Relaxed structures: Fddd Ag2SeO4(011) on P-43n Ag3PO4(110)

1 cell of Ag2SeO4(011) on 1 of Ag3PO4(110), with [100] along [001]; the film is strained by +2.0% and +0.4% in the plane and −2.2% along its normal. The learned potential PET-MAD placed the film on the substrate, for up to three pairs of terminations. DFT then relaxed up to 6 Å on each side of the interface, with the rest of the substrate held and the rest of the film rigid, and the same atoms of each slab alone.

The interface (60 Ag, 96 O, 12 P and 12 Se atoms), relaxed in r2SCAN+rVV10:
180
Lattice="5.9819 0 0 0 8.4597 0 0 0 61.44" pbc="T T F"
Ag 5.541 6.856 6.7
O 1.556 8.362 6.918
O 4.981 4.511 6.986
Ag 3.026 3.537 7.362
Ag 5.742 1.019 7.478
O 3.6 1.22 7.7
O 0.921 3.062 7.883
O 3.572 7.17 7.929
P 2.695 8.443 7.95
P 5.959 4.258 8.151
O 0.85 5.512 8.407
O 2.064 0.127 9.387
O 5.114 3.979 9.445
Ag 3.128 5.499 9.358
Ag 5.921 7.225 9.478
Ag 4.878 1.975 10.186
Ag 1.935 2.198 10.161
O 2.109 4.237 11.111
O 5.065 8.457 11.13
Ag 2.924 7.513 11.326
Ag 5.949 5.133 11.398
P 0 0 12.396
O 0.893 1.264 12.396
O 3.885 2.966 12.396
P 2.991 4.23 12.396
O 3.885 5.494 12.396
O 0.893 7.196 12.396
Ag 2.991 1.058 13.454
Ag 0 3.172 13.454
O 5.088 0 13.66
O 2.097 4.23 13.66
Ag 1.496 6.345 14.511
Ag 4.486 6.345 14.511
O 2.097 0 15.362
O 5.088 4.23 15.362
Ag 0 1.058 15.568
Ag 2.991 3.172 15.568
P 2.991 0 16.626
O 3.885 1.264 16.626
O 0.893 2.966 16.626
P 0 4.23 16.626
O 0.893 5.494 16.626
O 3.885 7.196 16.626
Ag 2.991 5.287 17.683
Ag 0 7.402 17.683
O 2.097 0 17.89
O 5.088 4.23 17.89
Ag 1.496 2.115 18.741
Ag 4.486 2.115 18.741
O 5.088 0 19.592
O 2.097 4.23 19.592
Ag 0 5.287 19.798
Ag 2.991 7.402 19.798
P 0 0 20.856
O 0.893 1.264 20.856
O 3.885 2.966 20.856
P 2.991 4.23 20.856
O 3.885 5.494 20.856
O 0.893 7.196 20.856
Ag 2.991 1.058 21.913
Ag 0 3.172 21.913
O 5.088 0 22.119
O 2.097 4.23 22.119
Ag 1.496 6.345 22.971
Ag 4.486 6.345 22.971
O 2.097 0 23.822
O 5.088 4.23 23.822
Ag 0 1.058 24.028
Ag 2.991 3.172 24.028
P 2.991 0 25.086
O 3.885 1.264 25.086
O 0.893 2.966 25.086
P 0 4.23 25.086
O 0.893 5.494 25.086
O 3.885 7.196 25.086
Ag 5.981 7.522 26.092
Ag 2.989 5.434 26.253
O 5.082 4.202 26.354
O 2.107 8.441 26.354
Ag 1.279 2.086 27.232
Ag 4.35 2.077 27.228
O 2.033 4.219 27.909
Ag 5.736 5.466 28.048
O 5.078 0.014 28.138
Ag 2.911 7.454 28.376
O 1.324 0.763 29.106
O 3.742 2.992 29.305
P 2.732 4.188 29.282
P 0.037 8.4 29.367
O 3.509 5.513 29.496
O 0.436 6.905 29.582
Ag 5.743 3.316 29.985
O 1.712 3.979 30.419
O 5.298 0.465 30.623
Ag 3.031 1.259 30.774
Ag 4.627 5.752 31.441
Ag 1.443 6.238 31.471
Ag 0.546 1.478 32.096
O 3.897 3.619 32.389
O 2.757 8.022 32.372
O 1.896 5.172 33.425
O 4.928 6.788 33.448
O 4.65 1.032 33.614
O 1.73 2.455 33.618
Se 2.772 3.769 33.573
Se 3.852 8.058 33.624
Ag 0.853 6.681 34.986
Ag 5.665 2.519 35.089
O 3.48 3.761 35.073
O 3.059 7.863 35.067
Ag 2.513 1.572 36.093
Ag 4.066 5.814 36.109
O 0.493 0.234 36.194
O 0.116 4.497 36.192
O 4.585 1.713 37.386
O 2.013 5.943 37.389
Se 5.541 0.367 37.56
Se 1.052 4.601 37.56
O 2.01 3.256 37.733
O 4.582 7.484 37.732
O 0.503 0.475 38.927
O 0.108 4.708 38.927
Ag 4.064 3.409 38.98
Ag 2.532 7.64 38.982
O 3.104 1.173 40.149
Ag 1.07 2.466 40.093
Ag 5.52 6.697 40.1
O 3.491 5.398 40.151
O 5.004 2.622 41.35
O 1.594 6.851 41.346
Se 4.043 1.28 41.52
Se 2.55 5.506 41.52
O 1.591 4.163 41.692
O 5.001 8.395 41.694
Ag 1.073 0.088 42.941
O 3.099 1.387 42.887
Ag 5.523 4.319 42.942
O 3.495 5.614 42.887
O 0.5 2.077 44.111
Ag 2.529 3.376 44.06
O 0.113 6.311 44.109
Ag 4.061 7.605 44.053
O 4.585 3.53 45.306
O 2.013 7.76 45.31
Se 5.541 2.185 45.48
Se 1.052 6.418 45.48
O 4.582 0.842 45.652
O 2.01 5.074 45.654
O 0.503 2.293 46.847
O 0.108 6.526 46.847
Ag 2.532 0.998 46.902
Ag 4.064 5.227 46.901
Ag 5.52 0.055 48.02
Ag 1.07 4.284 48.013
O 3.104 2.99 48.07
O 3.491 7.215 48.071
O 1.594 0.209 49.267
O 5.004 4.439 49.27
Se 4.043 3.097 49.44
Se 2.55 7.323 49.44
O 5.001 1.753 49.614
O 1.591 5.981 49.612
O 3.093 3.216 50.795
O 3.498 7.44 50.797
Ag 1.107 1.82 50.909
Ag 5.493 6.061 50.907
Ag 4.175 0.946 51.97
O 0.346 3.748 52.018
Ag 2.374 5.174 51.969
O 0.243 8.005 52.02
O 2.063 1.031 53.316
O 4.507 5.265 53.271
Se 5.473 3.929 53.439
Se 1.084 8.16 53.453
O 4.484 2.602 53.671
O 2.061 6.822 53.67
Ag 2.459 3.269 54.193
Ag 4.092 7.485 54.185
O 0.528 4.104 54.704
O 0.037 8.321 54.71

The strained slab of Fddd Ag2SeO4(011) alone (24 Ag, 48 O and 12 Se atoms), relaxed in r2SCAN+rVV10:
84
Lattice="5.9819 0 0 0 8.4597 0 0 0 35.84" pbc="T T F"
O 3.494 3.554 6.721
O 3.004 7.792 6.718
Ag 1.069 0.155 7.255
Ag 5.431 4.377 7.252
O 5.015 0.826 7.765
O 1.483 5.046 7.767
Se 2.467 3.72 7.991
Se 4.039 7.952 7.982
O 5.007 6.618 8.136
O 1.508 2.381 8.167
O 3.328 3.897 9.406
O 3.188 8.113 9.405
Ag 5.359 2.462 9.46
Ag 1.145 6.689 9.455
Ag 2.465 1.6 10.515
Ag 4.066 5.839 10.507
O 0.467 0.203 10.617
O 0.082 4.437 10.617
O 4.554 1.672 11.804
O 1.982 5.902 11.807
Se 5.51 0.326 11.977
Se 1.021 4.56 11.978
O 4.551 7.443 12.15
O 1.979 3.215 12.151
O 0.473 0.434 13.345
O 0.078 4.668 13.345
Ag 4.033 3.368 13.398
Ag 2.501 7.599 13.4
Ag 1.039 2.425 14.51
Ag 5.489 6.656 14.518
O 3.073 1.132 14.567
O 3.46 5.357 14.568
O 4.973 2.581 15.767
O 1.563 6.811 15.764
Se 4.012 1.239 15.938
Se 2.519 5.465 15.938
O 1.56 4.122 16.11
O 4.97 8.354 16.111
O 3.069 1.346 17.305
O 3.464 5.573 17.305
Ag 1.042 0.047 17.358
Ag 5.492 4.278 17.36
O 0.469 2.036 18.529
Ag 2.498 3.335 18.478
O 0.082 6.27 18.527
Ag 4.03 7.564 18.47
O 4.554 3.49 19.724
O 1.982 7.719 19.727
Se 5.51 2.144 19.898
Se 1.021 6.378 19.898
O 4.551 0.801 20.07
O 1.979 5.033 20.071
Ag 2.501 0.957 21.32
O 0.473 2.252 21.265
Ag 4.033 5.186 21.318
O 0.078 6.485 21.265
Ag 5.489 0.014 22.438
Ag 1.039 4.243 22.43
O 3.073 2.949 22.487
O 3.46 7.175 22.489
O 1.563 0.168 23.684
O 4.973 4.398 23.688
Se 4.012 3.057 23.858
Se 2.519 7.282 23.858
O 4.97 1.712 24.031
O 1.56 5.94 24.03
O 3.062 3.175 25.213
O 3.467 7.399 25.215
Ag 1.076 1.779 25.327
Ag 5.462 6.02 25.325
Ag 4.144 0.905 26.388
O 0.316 3.707 26.436
Ag 2.343 5.133 26.387
O 0.212 7.964 26.438
O 2.032 0.99 27.734
O 4.476 5.224 27.689
Se 5.442 3.888 27.857
Se 1.053 8.119 27.87
O 4.454 2.562 28.088
O 2.03 6.781 28.088
Ag 2.428 3.228 28.611
Ag 4.061 7.444 28.603
O 0.498 4.063 29.122
O 0.006 8.28 29.128
